Relaxed surfaces of Ni5Pt3 (R-3m)

Miller indices refer to the conventional cell with roughly a = 5.2 Å, c = 50.9 Å. A slab's termination, or an adsorbate's site, needn't be the most stable one. Unless it was free, the lattice is the bulk crystal's, which may come from another functional.

A (0001) slab with F added as an adsorbate (FNi20Pt12, net moment 22.1 μB), relaxed in r2SCAN with the first 24 atoms held:
33
Lattice="5.2414 0 0 -2.6207 4.5392 0 0 0 28.8582" pbc="T T F"
Ni 0 0 5.922
Pt -1.302 2.274 5.868
Pt 1.302 2.274 5.868
Pt 0 4.53 5.868
Ni 0 1.456 8.02
Ni -1.36 3.811 8.02
Ni 1.36 3.811 8.02
Pt 2.621 1.513 8.108
Ni 1.296 0.748 10.092
Ni 3.945 0.748 10.092
Pt 0 3.026 10.059
Ni 2.621 3.042 10.092
Pt 0 0 12.148
Ni -1.306 2.272 12.149
Ni 1.306 2.272 12.149
Ni 0 4.535 12.149
Ni 0 1.518 14.209
Pt 2.621 1.513 14.211
Ni -1.306 3.78 14.209
Ni 1.306 3.78 14.209
Ni 1.324 0.765 16.266
Ni 3.917 0.765 16.266
Pt 0 3.026 16.299
Ni 2.621 3.01 16.266
Pt 0.002 0.006 18.235
Ni 2.623 0.067 18.373
Ni 1.367 2.245 18.372
Ni 3.88 2.244 18.375
Pt 0.004 1.532 20.48
Ni 2.624 1.524 20.533
Pt -1.298 3.789 20.482
Pt 1.306 3.789 20.481
F 2.591 1.556 22.339
